Relaxed structures: Fm-3m LaN(100) on I4/mcm Ba3SiO5(001)

4 cells of LaN(100) on 1 of Ba3SiO5(001), with [01-1] along [100]; the film is strained by −3.1% and −3.1% in the plane and +2.3% along its normal. The learned potential PET-MAD placed the film on the substrate, for up to three pairs of terminations. DFT then relaxed up to 6 Å on each side of the interface, with the rest of the substrate held and the rest of the film rigid, and the same atoms of each slab alone.

The interface (24 Ba, 36 La, 36 N, 40 O and 8 Si atoms), relaxed in r2SCAN+rVV10:
144
Lattice="7.2517 0 0 0 7.2517 0 0 0 60.48" pbc="T T F"
O 7.238 7.24 7.021
Ba 6.087 1.927 7.084
Ba 1.157 5.317 7.08
O 0.989 2.771 8.696
O 6.267 4.454 8.68
O 4.512 1.065 8.788
O 2.743 6.19 8.774
Si 0.001 3.621 9.682
Si 3.626 7.249 9.659
Ba 0.002 0.002 9.805
Ba 3.626 3.628 9.753
O 2.65 0.859 10.692
O 6.375 2.658 10.692
O 0.876 4.599 10.68
O 4.601 6.378 10.686
O 0 0 12.494
Ba 4.944 1.318 12.494
Ba 1.318 2.308 12.494
O 3.626 3.626 12.494
Ba 5.934 4.944 12.494
Ba 2.308 5.934 12.494
O 2.697 0.929 14.32
O 6.323 2.697 14.32
O 0.929 4.555 14.32
O 4.555 6.323 14.32
Ba 0 0 15.304
Si 3.626 0 15.304
Si 0 3.626 15.304
Ba 3.626 3.626 15.304
O 4.555 0.929 16.288
O 0.929 2.697 16.288
O 6.323 4.555 16.288
O 2.697 6.323 16.288
O 0 0 18.114
Ba 2.308 1.318 18.114
Ba 5.934 2.308 18.114
O 3.626 3.626 18.114
Ba 1.318 4.944 18.114
Ba 4.944 5.934 18.114
O 4.555 0.929 19.941
O 0.929 2.697 19.941
O 6.323 4.555 19.941
O 2.697 6.323 19.941
Ba 0 0 20.925
Si 3.626 0 20.925
Si 0 3.626 20.925
Ba 3.626 3.626 20.925
O 2.697 0.929 21.908
O 6.323 2.697 21.908
O 0.929 4.555 21.908
O 4.555 6.323 21.908
Ba 4.936 1.319 23.736
Ba 1.31 2.328 23.75
O 3.627 3.625 23.724
Ba 2.318 5.933 23.737
O 0 0 23.848
Ba 5.942 4.926 23.751
O 2.8 1.012 25.537
O 6.263 2.779 25.536
O 0.992 4.478 25.536
O 4.449 6.233 25.55
Ba 3.631 3.621 26.449
Ba 0.003 0.001 26.464
Si 3.623 0.002 26.543
Si 0.003 3.627 26.561
O 0.887 2.565 27.431
O 6.372 4.686 27.436
O 4.648 0.806 27.531
O 2.596 6.463 27.539
Ba 2.388 1.582 29.099
Ba 4.864 5.677 29.092
O 3.628 3.631 29.554
La 3.631 3.634 31.879
La 0.005 3.635 32.108
La 0.006 0.009 32.221
N 1.82 1.812 32.197
N 5.443 5.453 32.196
La 3.632 0.009 32.269
N 5.451 1.805 32.361
N 1.814 5.462 32.361
N 3.631 0.009 34.617
N 0.005 3.635 34.566
N 0.005 0.009 34.713
La 1.833 1.858 34.788
La 5.44 1.855 34.794
La 1.824 5.414 34.794
La 5.431 5.411 34.788
N 3.631 3.634 35.022
La 0.006 0.008 37.552
La 3.632 0.008 37.552
N 1.819 1.821 37.552
N 5.444 1.821 37.552
La 0.006 3.634 37.552
La 3.632 3.634 37.552
N 1.819 5.447 37.552
N 5.444 5.447 37.552
N 0.006 0.008 40.258
N 3.632 0.008 40.258
La 1.819 1.821 40.258
La 5.444 1.821 40.258
N 0.006 3.634 40.258
N 3.632 3.634 40.258
La 1.819 5.447 40.258
La 5.444 5.447 40.258
La 0.006 0.008 42.965
La 3.632 0.008 42.965
N 1.819 1.821 42.965
N 5.444 1.821 42.965
La 0.006 3.634 42.965
La 3.632 3.634 42.965
N 1.819 5.447 42.965
N 5.444 5.447 42.965
N 0.006 0.008 45.672
N 3.632 0.008 45.672
La 1.819 1.821 45.672
La 5.444 1.821 45.672
N 0.006 3.634 45.672
N 3.632 3.634 45.672
La 1.819 5.447 45.672
La 5.444 5.447 45.672
La 0.006 0.008 48.379
La 3.632 0.008 48.379
N 1.819 1.821 48.379
N 5.444 1.821 48.379
La 0.006 3.634 48.379
La 3.632 3.634 48.379
N 1.819 5.447 48.379
N 5.444 5.447 48.379
La 1.821 1.821 51.015
La 5.447 1.821 51.015
La 1.821 5.447 51.015
La 5.447 5.447 51.015
N 0.004 0.01 51.102
N 3.63 0.01 51.102
N 0.004 3.635 51.102
N 3.63 3.635 51.102
N 1.817 1.815 53.498
N 5.443 1.815 53.498
N 1.817 5.441 53.498
N 5.443 5.441 53.498
La 0.007 0.009 53.616
La 3.633 0.009 53.616
La 0.007 3.635 53.616
La 3.633 3.635 53.616

The strained slab of Fm-3m LaN(100) alone (36 La and 36 N atoms), relaxed in r2SCAN+rVV10:
72
Lattice="7.2517 0 0 0 7.2517 0 0 0 34.56" pbc="T T F"
La 0.008 0.011 6.481
La 3.634 0.011 6.482
La 0.008 3.637 6.482
La 3.634 3.637 6.481
N 1.816 1.818 6.661
N 5.441 1.818 6.661
N 1.815 5.444 6.661
N 5.442 5.443 6.661
N 0.007 0.01 8.974
N 3.633 0.01 8.973
N 0.007 3.636 8.974
N 3.633 3.636 8.974
La 1.82 1.822 9.103
La 5.446 1.822 9.103
La 1.82 5.448 9.103
La 5.446 5.448 9.103
La 0.007 0.009 11.869
La 3.633 0.009 11.869
N 1.82 1.822 11.869
N 5.446 1.822 11.869
La 0.007 3.635 11.869
La 3.633 3.635 11.869
N 1.82 5.448 11.869
N 5.446 5.448 11.869
N 0.007 0.009 14.576
N 3.633 0.009 14.576
La 1.82 1.822 14.576
La 5.446 1.822 14.576
N 0.007 3.635 14.576
N 3.633 3.635 14.576
La 1.82 5.448 14.576
La 5.446 5.448 14.576
La 0.007 0.009 17.282
La 3.633 0.009 17.282
N 1.82 1.822 17.282
N 5.446 1.822 17.282
La 0.007 3.635 17.282
La 3.633 3.635 17.282
N 1.82 5.448 17.282
N 5.446 5.448 17.282
N 0.007 0.009 19.989
N 3.633 0.009 19.989
La 1.82 1.822 19.989
La 5.446 1.822 19.989
N 0.007 3.635 19.989
N 3.633 3.635 19.989
La 1.82 5.448 19.989
La 5.446 5.448 19.989
La 0.007 0.009 22.696
La 3.633 0.009 22.696
N 1.82 1.822 22.696
N 5.446 1.822 22.696
La 0.007 3.635 22.696
La 3.633 3.635 22.696
N 1.82 5.448 22.696
N 5.446 5.448 22.696
La 1.822 1.823 25.332
La 5.448 1.823 25.332
La 1.822 5.448 25.332
La 5.448 5.448 25.332
N 0.005 0.011 25.42
N 3.631 0.011 25.42
N 0.005 3.637 25.42
N 3.631 3.637 25.42
N 1.818 1.816 27.816
N 5.444 1.816 27.816
N 1.818 5.442 27.816
N 5.444 5.442 27.816
La 0.008 0.01 27.934
La 3.634 0.01 27.934
La 0.008 3.636 27.934
La 3.634 3.636 27.934
